Relaxed crystal structures

ZnMnS2 (Pmc21), relaxed in r2SCAN:
{"group": "Pmc2_1", "cell": {"a": 3.838, "b": 6.741, "c": 6.339}, "sites": [["Mn", "2a", 0, 0.3337, 0], ["Zn", "2b", 0.5, 0.8372, -0.001], ["S", "2a", 0, 0.3279, 0.379], ["S", "2b", 0.5, 0.8391, 0.3684]]}

CoMnS2 (Pmc21), relaxed in r2SCAN:
{"group": "Pmc2_1", "cell": {"a": 3.813, "b": 6.564, "c": 6.282}, "sites": [["Mn", "2a", 0, 0.3292, 0], ["Co", "2b", 0.5, 0.8363, -0.0057], ["S", "2a", 0, 0.3264, 0.3802], ["S", "2b", 0.5, 0.8423, 0.3597]]}

NiMnS2 (P3m1), relaxed in r2SCAN:
{"group": "P3m1", "cell": {"a": 3.615, "c": 6.195}, "sites": [["Ni", "1a", 0, 0, 0], ["S", "1b", "1/3", "2/3", 0.2683], ["Mn", "1c", "2/3", "1/3", 0.4595], ["S", "1c", "2/3", "1/3", 0.8337]]}

NiMnS2 (P63mc), relaxed in r2SCAN:
{"group": "P6_3mc", "cell": {"a": 3.526, "c": 11.467}, "sites": [["S", "2a", 0, 0, 0], ["Mn", "2b", "1/3", "2/3", 0.1324], ["S", "2b", "2/3", "1/3", 0.2653], ["Ni", "2b", "1/3", "2/3", 0.382]]}

NiMnS2 (Pmc21), relaxed in r2SCAN:
{"group": "Pmc2_1", "cell": {"a": 3.938, "b": 6.335, "c": 6.062}, "sites": [["Mn", "2a", 0, 0.3245, 0], ["Ni", "2b", 0.5, 0.8228, -0.0093], ["S", "2a", 0, 0.3151, 0.3921], ["S", "2b", 0.5, 0.8425, 0.364]]}

NiMnS2 (P3m1), relaxed in r2SCAN:
{"group": "P3m1", "cell": {"a": 3.547, "c": 17.601}, "sites": [["Ni", "1a", 0, 0, 0], ["S", "1b", "1/3", "2/3", 0.08], ["Mn", "1c", "2/3", "1/3", 0.1572], ["S", "1c", "2/3", "1/3", 0.2837], ["Ni", "1a", 0, 0, 0.349], ["S", "1b", "1/3", "2/3", 0.4307], ["Mn", "1a", 0, 0, 0.5133], ["S", "1c", "2/3", "1/3", 0.6026], ["Ni", "1a", 0, 0, 0.6757], ["S", "1b", "1/3", "2/3", 0.7541], ["Mn", "1a", 0, 0, 0.8375], ["S", "1c", "2/3", "1/3", 0.9266]]}

NiMnS2 (R-3m), relaxed in HSE06:
{"group": "R-3m", "cell": {"a": 3.563, "c": 17.423}, "sites": [["Ni", "3a", 0, 0, 0], ["Mn", "3b", 0, 0, 0.5], ["S", "6c", 0, 0, 0.2551]]}

NiMnS2 (Cm), relaxed in HSE06:
{"group": "Cm", "cell": {"a": 6.557, "b": 3.596, "c": 6.283, "beta": 92.67}, "sites": [["Ni", "2a", 0, 0, 0], ["Mn", "2a", 0.2998, 0, 0.4642], ["S", "2a", 0.3188, 0, 0.8414], ["S", "2a", 0.6141, 0, 0.2805]]}
